Relaxed structures from a DFT study of W on Hf's site near the interface of amorphous HfO2 on amorphous InGa3Zn2O8

They can include metastable forms and reference structures, such as a clean host or a free molecule. Learned potentials proposed many of the starting structures, and made any amorphous part.

A periodic cell (Ga30Hf39In10O160WZn20, charge -1, net moment 1 μB), relaxed in HSE06:
260
Lattice="11 0 0 0 11 0 0 0 25.96" pbc="T T T"
O 6.102 8.486 0.068
Ga 0.846 4.853 0.151
O 0.665 1.356 0.39
Ga 1.769 9.374 0.546
O 4.271 0.069 0.65
O 4.439 5.95 0.626
O 10.264 5.846 0.927
O 0.423 8.126 0.861
O 3.423 8.543 0.867
Zn 4.808 1.952 1.009
In 9.768 2.43 1.108
O 7.726 9.946 1.263
O 1.826 5.512 1.623
Zn 7.309 0.824 1.69
O 7.11 5.769 1.78
Zn 7.017 7.945 1.786
In 9.782 9.778 1.815
O 1.044 10.387 1.949
Ga 4.498 9.779 2.028
Ga 1.435 1.294 2.142
O 3.174 2.056 2.188
O 6.313 2.51 2.209
Ga 0.532 6.771 2.245
O 8.942 7.751 2.325
O 0.599 3.021 2.39
In 3.495 6.779 2.399
O 9.347 0.854 2.485
Ga 8.892 5.641 2.521
O 8.961 3.742 2.567
Zn 2.596 3.858 2.687
Zn 5.954 4.397 2.672
O 5.21 8.068 2.86
O 5.778 10.995 2.957
O 1.76 7.85 3.094
O 4.202 4.922 3.353
O 3.359 10.168 3.443
O 10.609 5.816 3.528
Zn 4.08 0.999 3.676
Zn 7.798 2.699 3.72
Ga 1.552 9.645 3.709
Ga 0.115 4.066 3.865
O 10.287 9.608 3.943
O 1.195 0.753 4.08
O 8.225 6.048 4.306
In 10.121 0.732 4.516
In 9.035 7.96 4.493
Ga 6.739 10.637 4.451
O 1.86 4.265 4.555
Ga 5.418 7.885 4.709
O 7.086 8.877 4.687
O 6.524 3.696 4.816
O 8.027 0.977 4.933
O 3.455 6.894 4.894
O 10.191 2.96 5.021
O 3.727 1.961 5.248
Ga 3.412 5.057 5.154
Ga 7.221 5.212 5.536
O 1.601 9.277 5.561
O 5.903 6.452 5.71
O 5.886 0.217 5.972
In 1.942 1.273 6.007
Zn 5.109 2.943 6.093
Ga 2.75 8.017 6.139
O 4.562 8.69 6.341
O 9.723 7.899 6.454
O 10.814 0.315 6.559
Zn 0.019 9.308 6.692
Ga 7.45 1.06 6.782
Ga 10.445 3.389 6.793
O 4.083 4.526 6.811
Ga 4.74 10.374 7.108
O 7.936 5.162 7.245
O 1.069 2.661 7.293
O 10.528 5.138 7.289
O 3.028 0.007 7.382
Zn 5.653 7.232 7.413
O 6.343 2.354 7.503
O 9.105 2.31 7.587
Ga 9.123 6.597 7.608
O 2.031 7.433 7.723
O 8.32 10.737 7.79
Ga 9.928 0.628 8.211
O 7.4 7.628 8.239
Zn 0.918 5.885 8.278
O 5.787 10.413 8.601
In 7.705 3.601 8.673
O 0.4 9.813 8.673
Ga 4.217 4.66 8.75
O 4.54 6.644 8.887
Ga 7.446 9.4 8.857
Ga 2.199 10.342 8.897
Zn 1.765 2.654 9.018
Zn 5.455 1.554 9.148
O 3.771 2.871 9.147
O 10.194 6.887 9.216
Ga 2.847 7.387 9.454
O 6.018 4.622 9.569
O 2.361 5.462 9.604
O 3.456 9.178 9.585
O 1.947 0.778 9.976
O 9.889 0.989 10.05
Ga 10.72 8.68 10.014
O 7.163 2.047 10.067
O 8.944 9.311 10.137
In 6.318 6.632 10.191
O 8.862 4.151 10.462
O 6.416 8.828 10.48
O 1.337 7.831 10.615
Ga 9.548 5.865 10.681
Ga 4.863 9.893 10.674
O 4.833 0.713 10.764
O 1.108 3.146 10.761
Ga 8.283 0.931 11.01
Zn 0.473 0.448 11.138
In 3.313 1.993 11.201
O 8.138 6.85 11.184
Ga 1.831 4.802 11.397
Zn 7.211 3.475 11.545
O 3.519 4.014 11.705
O 10.968 5.328 11.704
Ga 7.943 8.8 11.681
O 5.087 6.666 11.877
O 0.091 9.604 11.868
In 10.26 3.143 12.028
O 7.677 10.682 12.212
O 4.522 9.383 12.391
O 8.331 2.099 12.5
Ga 4.715 5.053 12.534
Ga 1.128 8.037 12.502
O 10.984 1.3 12.831
O 2.103 6.325 12.838
O 2.815 0.958 12.931
O 6.21 4.103 12.986
Zn 5.684 8.058 13.189
O 1.281 3.728 13.347
O 10.591 7.407 13.428
O 7.59 8.245 13.373
Zn 10.381 10.42 13.47
Zn 3.443 10.226 13.627
O 9.71 4.186 13.826
Hf 0.247 5.517 13.876
Hf 7.409 0.799 14.086
Hf 1.562 1.953 14.102
O 2.104 8.618 14.068
O 4.293 5.238 14.384
Zn 8.915 7.467 14.532
O 5.725 2.018 14.726
Hf 3.17 6.919 14.714
O 8.919 10.683 14.728
O 4.913 7.931 14.972
Hf 5.729 4.009 15.053
O 0.519 10.781 15.074
O 8.468 2.128 15.34
O 6.118 10.609 15.277
O 1.651 5.677 15.376
O 3.027 2.437 15.51
O 3.292 10.577 15.53
O 7.321 5.041 15.608
O 10.069 5.937 15.626
O 0.402 2.188 15.763
Hf 9.131 4.078 15.82
Hf 9.938 0.843 16.107
Hf 4.598 0.974 16.121
O 7.95 7.884 16.162
Hf 1.57 9.448 16.154
Hf 6.154 8.848 16.431
O 2.701 7.671 16.606
O 10.988 8.103 16.722
O 5.405 3.944 17.047
O 10.946 4.106 17.072
Hf 0.665 6.192 17.088
Hf 1.819 2.978 17.159
O 10.08 10.377 17.502
O 5.938 1.196 17.62
O 5.477 7.171 17.56
O 8.436 4.271 17.739
Hf 6.835 5.603 17.821
Hf 9.12 8.483 17.752
O 9.525 1.835 17.882
O 3.491 1.867 17.894
O 4.927 9.695 17.916
O 7.47 9.674 17.909
O 2.146 10.08 17.896
O 2.161 4.821 18.014
Hf 3.672 8.066 18.443
O 1.048 1.754 18.555
O 8.223 6.836 18.699
Hf 5.265 2.821 18.814
Hf 10.046 3.649 18.92
O 10.736 5.758 18.922
O 1.646 7.506 18.995
Hf 10.066 0.417 19.248
Hf 6.396 10.923 19.219
Hf 2.67 0.482 19.317
O 6.091 4.733 19.447
O 10.115 8.425 19.553
O 3.82 6.424 19.663
O 6.902 2.084 19.807
Hf 1.762 5.618 19.924
O 4.62 0.918 19.986
O 3.255 9.405 20.091
O 8.354 10.799 20.109
O 0.768 10.777 20.172
O 0.732 3.883 20.315
O 8.871 4.524 20.322
O 9.878 2.069 20.447
O 4.194 3.427 20.453
Hf 9.435 6.511 20.47
Hf 0.947 8.766 20.515
O 6.131 9.745 20.923
O 2.365 1.583 21.13
Hf 4.713 5.323 21.197
Hf 7.546 3.286 21.285
O 0.384 6.786 21.27
O 8.042 7.691 21.347
Hf 0.563 2.268 21.523
O 2.635 5.597 21.746
Hf 8.089 9.634 21.802
Hf 4.364 9.043 21.876
O 10.263 9.473 21.928
Hf 4.197 1.996 22.025
O 6.608 4.927 22.004
O 5.272 7.185 21.992
O 2.254 8.447 22.139
O 6.203 2.162 22.519
O 4.248 10.955 22.544
O 9.095 5.766 22.569
O 8.672 2.805 22.903
O 4.212 3.976 22.911
Hf 7.187 6.707 23.002
O 0.479 3.461 23.109
Hf 1.604 6.781 23.078
O 0.412 0.942 23.232
O 7.111 8.752 23.462
O 8.658 10.744 23.481
Hf 10.659 10.147 23.74
Hf 9.666 4.326 23.828
O 3.163 1.69 24.012
O 0.308 8.201 23.975
O 4.232 8.902 24.008
Hf 7.082 2.239 24.422
O 3.078 6.419 24.38
O 0.263 5.791 24.494
O 5.755 5.987 24.455
Hf 3.912 10.835 24.585
O 6.085 0.333 24.704
Hf 1.283 2.175 24.664
Hf 4.137 4.553 24.773
O 8.329 6.774 24.853
O 1.883 10.306 24.941
O 8.007 4.009 24.983
Hf 7.478 9.941 25.119
O 5.416 3.064 25.411
O 2.32 3.849 25.431
Hf 10.14 7.357 25.393
W 4.589 7.463 25.369
O 10.66 3.488 25.513
O 9.596 9.438 25.474
O 8.23 1.366 25.88
Zn 7.131 5.472 25.862

A periodic cell (Ga30Hf40In10O160Zn20), relaxed in r2SCAN:
260
Lattice="11 0 0 0 11 0 0 0 25.96" pbc="T T T"
O 6.263 8.394 0.015
Ga 0.857 4.843 0.188
O 0.629 1.335 0.391
Ga 1.798 9.362 0.556
O 4.505 5.739 0.74
O 4.271 10.986 0.667
O 0.485 8.088 0.844
O 10.264 5.835 0.949
O 3.43 8.453 0.915
Zn 4.765 1.885 0.987
In 9.739 2.434 1.101
O 7.691 9.961 1.317
Zn 7.28 0.85 1.711
O 1.82 5.511 1.674
O 7.169 5.856 1.708
Zn 7.066 7.967 1.785
In 9.783 9.802 1.823
O 1.046 10.372 1.95
Ga 1.405 1.293 2.14
O 6.213 2.617 2.141
Zn 5.697 4.57 2.074
Ga 4.491 9.77 2.096
O 3.157 2.028 2.186
Ga 0.499 6.776 2.269
O 9.01 7.777 2.341
O 0.588 3.034 2.392
O 9.338 0.852 2.473
Ga 8.884 5.61 2.528
In 3.46 6.762 2.464
O 8.893 3.722 2.556
Zn 2.622 3.842 2.703
O 5.221 8.074 2.862
O 5.766 0.054 2.984
O 1.705 7.851 3.16
O 4.233 4.897 3.38
O 3.344 10.161 3.492
Zn 7.543 2.868 3.622
O 10.581 5.801 3.562
Zn 4.054 1.008 3.71
Ga 1.502 9.658 3.738
Ga 0.156 4.073 3.892
O 10.303 9.633 3.984
O 1.17 0.757 4.075
O 8.165 6.043 4.29
In 10.081 0.791 4.505
In 9.052 7.944 4.493
Ga 6.741 10.644 4.468
O 1.89 4.274 4.571
Ga 5.439 7.873 4.717
O 7.092 8.878 4.697
O 8.016 0.966 4.938
O 3.467 6.895 4.881
O 10.231 2.965 5.035
O 6.599 3.549 5.103
Ga 3.463 5.045 5.169
O 3.679 1.974 5.27
Ga 7.208 5.182 5.554
O 1.616 9.317 5.601
O 5.886 6.426 5.724
O 5.862 0.236 5.976
In 1.901 1.242 6.024
Ga 2.752 8.02 6.132
Zn 5.059 2.895 6.178
O 4.569 8.685 6.348
O 9.731 7.897 6.458
O 10.809 0.325 6.558
Zn 0.007 9.316 6.685
Ga 7.448 1.102 6.766
Ga 10.438 3.397 6.805
O 4.072 4.523 6.848
Ga 4.737 10.374 7.116
O 1.052 2.653 7.317
O 10.53 5.145 7.296
O 7.933 5.185 7.276
O 3.03 0.015 7.4
Zn 5.653 7.226 7.42
O 6.308 2.316 7.577
O 9.084 2.311 7.571
Ga 9.115 6.612 7.623
O 2.033 7.426 7.716
O 8.309 10.75 7.782
Ga 9.922 0.627 8.21
O 7.402 7.642 8.234
Zn 0.926 5.876 8.281
O 5.775 10.399 8.618
In 7.688 3.6 8.676
O 0.389 9.819 8.662
Ga 4.203 4.66 8.783
O 4.544 6.65 8.891
Ga 7.443 9.416 8.858
Ga 2.194 10.334 8.903
Zn 1.765 2.658 9.024
Zn 5.46 1.528 9.181
O 3.765 2.862 9.151
O 10.2 6.901 9.212
Ga 2.849 7.387 9.454
O 6.008 4.616 9.592
O 2.366 5.461 9.602
O 3.46 9.174 9.576
O 1.944 0.775 9.973
O 9.909 1.006 10.042
Ga 10.716 8.691 10.017
O 7.175 2.04 10.085
O 8.942 9.331 10.132
In 6.325 6.638 10.193
O 8.864 4.159 10.443
O 6.424 8.829 10.488
O 1.337 7.839 10.604
Ga 9.556 5.87 10.679
Ga 4.864 9.886 10.678
O 4.835 0.708 10.788
O 1.132 3.143 10.765
Ga 8.305 0.924 11.015
Zn 0.488 0.449 11.149
In 3.307 1.999 11.212
O 8.15 6.857 11.189
Ga 1.843 4.808 11.418
Zn 7.211 3.467 11.543
O 3.542 4.029 11.691
O 10.976 5.327 11.691
Ga 7.953 8.801 11.693
O 5.075 6.692 11.869
O 0.083 9.608 11.86
In 10.263 3.146 12.02
O 7.691 10.676 12.216
O 4.515 9.375 12.394
O 8.34 2.102 12.501
Ga 4.732 5.07 12.529
Ga 1.136 8.047 12.498
O 10.969 1.293 12.823
O 2.108 6.329 12.824
O 2.801 0.941 12.93
O 6.239 4.134 12.973
Zn 5.689 8.063 13.197
O 1.281 3.726 13.336
O 10.587 7.415 13.408
O 7.593 8.241 13.387
Zn 10.365 10.409 13.47
Zn 3.456 10.227 13.639
O 9.703 4.2 13.812
Hf 0.245 5.526 13.874
Hf 7.407 0.806 14.087
Hf 1.55 1.943 14.104
O 2.105 8.626 14.063
O 4.297 5.247 14.377
Zn 8.919 7.454 14.542
O 5.718 2.027 14.7
Hf 3.175 6.929 14.713
O 8.917 10.678 14.736
Hf 5.742 4.021 15.041
O 4.914 7.949 14.974
O 0.53 10.805 15.054
O 8.455 2.138 15.337
O 6.119 10.618 15.271
O 1.656 5.675 15.369
O 3.018 2.441 15.5
O 3.3 10.578 15.536
O 7.33 5.067 15.591
O 10.068 5.957 15.617
O 0.38 2.208 15.758
Hf 9.133 4.087 15.811
Hf 9.932 0.853 16.108
Hf 4.596 0.995 16.112
O 7.944 7.885 16.163
Hf 1.561 9.467 16.155
Hf 6.16 8.866 16.429
O 2.695 7.677 16.605
O 10.988 8.117 16.706
O 5.403 3.942 17.024
O 10.953 4.129 17.063
Hf 0.681 6.215 17.084
Hf 1.819 2.997 17.153
O 10.115 10.388 17.501
O 5.941 1.208 17.611
O 5.469 7.186 17.552
O 8.433 4.276 17.722
Hf 9.13 8.498 17.745
Hf 6.844 5.632 17.8
O 9.508 1.838 17.885
O 3.489 1.881 17.893
O 4.937 9.712 17.932
O 7.488 9.705 17.901
O 2.143 10.102 17.897
O 2.18 4.832 18.017
Hf 3.678 8.083 18.438
O 1.035 1.788 18.561
O 8.23 6.851 18.686
Hf 5.27 2.845 18.799
Hf 10.047 3.652 18.904
O 10.745 5.771 18.911
O 1.647 7.519 18.989
Hf 6.398 10.94 19.217
Hf 10.06 0.422 19.255
Hf 2.665 0.505 19.32
O 6.065 4.775 19.416
O 10.128 8.444 19.548
O 3.829 6.461 19.679
O 6.91 2.099 19.794
Hf 1.773 5.626 19.925
O 4.62 0.934 19.992
O 3.245 9.423 20.097
O 8.35 10.81 20.123
O 0.764 10.793 20.183
O 0.721 3.904 20.327
O 8.849 4.531 20.273
O 4.179 3.443 20.431
Hf 9.454 6.507 20.45
O 9.848 2.087 20.462
Hf 0.961 8.776 20.516
O 6.127 9.746 20.929
O 2.355 1.607 21.135
Hf 4.736 5.324 21.177
Hf 7.606 3.253 21.284
O 0.4 6.794 21.274
O 8.044 7.689 21.322
Hf 0.549 2.29 21.531
O 2.651 5.59 21.749
Hf 8.087 9.633 21.81
Hf 4.36 9.046 21.867
O 10.255 9.471 21.936
Hf 4.204 2.009 21.998
O 6.633 4.902 21.98
O 5.283 7.18 22.019
O 2.273 8.44 22.154
O 6.22 2.138 22.504
O 9.13 5.725 22.489
O 4.221 10.963 22.524
O 8.7 2.801 22.933
O 4.235 3.97 22.901
Hf 7.225 6.679 22.951
O 0.475 3.472 23.128
Hf 1.622 6.762 23.078
O 0.417 0.932 23.233
O 7.163 8.717 23.484
O 8.653 10.763 23.492
Hf 10.647 10.15 23.742
Hf 9.657 4.365 23.859
O 3.163 1.714 24.022
O 0.321 8.204 23.973
O 4.259 8.921 24.02
Hf 7.099 2.203 24.405
O 3.088 6.354 24.412
O 0.298 5.787 24.513
O 5.779 5.961 24.468
Hf 3.917 10.861 24.561
O 6.063 0.314 24.698
Hf 1.264 2.169 24.669
O 8.442 6.632 24.749
Hf 4.132 4.477 24.785
O 8.015 3.951 25.031
O 1.911 10.301 24.958
Hf 7.482 9.948 25.147
O 5.417 3.003 25.405
Hf 10.177 7.355 25.396
Hf 4.617 7.453 25.36
O 10.662 3.491 25.526
O 2.32 3.818 25.476
O 9.587 9.419 25.503
Zn 7.196 5.494 25.807
O 8.204 1.301 25.892
